Relaxed structures: β-Ga2O3/β-Al0.75In0.25GaO3 on β-Al0.5Ga1.5O3(001)

Each layer is strained to the substrate's lattice, and an alloy is one ordered cell. In a superlattice, the layers' middles were held while the interfaces relaxed.

A superlattice of the two layers (Al7Ga30In3O60), relaxed in r2SCAN:
100
Lattice="12.142 0 0 0 3.007 0 5.2752 0 28.3869" pbc="T T T"
O 8.08 1.504 0.464
O 1.851 0 0.706
Ga 4.505 1.504 1.099
Ga 10.815 0 1.209
O 5.506 0 1.388
O 11.83 1.504 1.479
In 7.572 0 1.797
Al 1.483 1.504 1.83
O 3.276 1.504 2.491
O 9.593 0 2.627
O 1.333 0 3.178
O 7.487 1.504 3.356
Al 3.137 0 3.816
Al 9.375 1.504 3.987
O 4.983 0 4.138
O 11.213 1.504 4.282
Ga 5.993 1.504 4.461
Ga 12.213 0 4.572
O 2.803 1.504 4.921
O 9.085 0 5.088
O 6.646 1.504 6.142
O 12.652 0 6.372
Ga 3.119 1.504 6.724
Ga 9.465 0 6.888
O 4.122 0 7.03
O 10.478 1.504 7.174
In 6.186 0 7.489
Al 12.271 1.504 7.507
O 1.92 1.504 8.156
O 8.223 0 8.293
O 12.117 0 8.854
O 6.123 1.504 9.039
Al 1.778 0 9.487
Al 8.013 1.504 9.663
O 3.624 0 9.807
O 9.849 1.504 9.959
Ga 4.627 1.504 10.129
Ga 10.851 0 10.244
O 13.574 1.504 10.589
O 7.717 0 10.751
O 5.266 1.504 11.811
O 11.292 0 12.042
Ga 13.878 1.504 12.39
Ga 8.108 0 12.537
O 2.725 0 12.698
O 9.114 1.504 12.84
In 4.773 0 13.143
Al 10.908 1.504 13.176
O 12.693 1.504 13.823
O 6.833 0 13.893
O 10.724 0 14.51
O 4.684 1.504 14.679
Ga 12.591 0 15.22
Ga 6.609 1.504 15.288
O 14.487 0 15.556
O 8.488 1.504 15.638
Ga 9.484 0 15.897
Ga 3.322 1.504 15.924
O 6.208 0 16.431
O 12.234 1.504 16.399
O 9.937 0 17.672
O 3.826 1.504 17.67
Ga 6.644 0 18.199
Ga 12.698 1.504 18.179
O 13.707 0 18.476
O 7.636 1.504 18.476
Ga 15.601 0 18.825
Ga 9.53 1.504 18.825
O 5.34 0 19.519
O 11.411 1.504 19.519
O 9.36 0 20.224
O 15.431 1.504 20.224
Ga 11.241 0 20.918
Ga 5.17 1.504 20.918
O 13.135 0 21.268
O 7.064 1.504 21.268
Ga 8.065 0 21.563
Ga 14.136 1.504 21.563
O 4.789 0 22.084
O 10.86 1.504 22.084
O 8.528 0 23.337
O 14.599 1.504 23.337
Ga 5.252 0 23.857
Ga 11.323 1.504 23.857
O 6.248 1.504 24.134
O 12.33 0 24.164
Ga 14.241 0 24.503
Ga 8.127 1.504 24.497
O 16.115 0 25.213
O 10.018 1.504 25.18
O 7.955 0 25.883
O 14.074 1.504 25.891
Ga 9.821 0 26.558
Ga 15.969 1.504 26.635
O 11.705 0 26.93
O 5.728 1.504 26.96
Ga 12.726 1.504 27.151
Ga 6.716 0 27.294
O 9.382 1.504 27.708
O 15.645 0 27.806
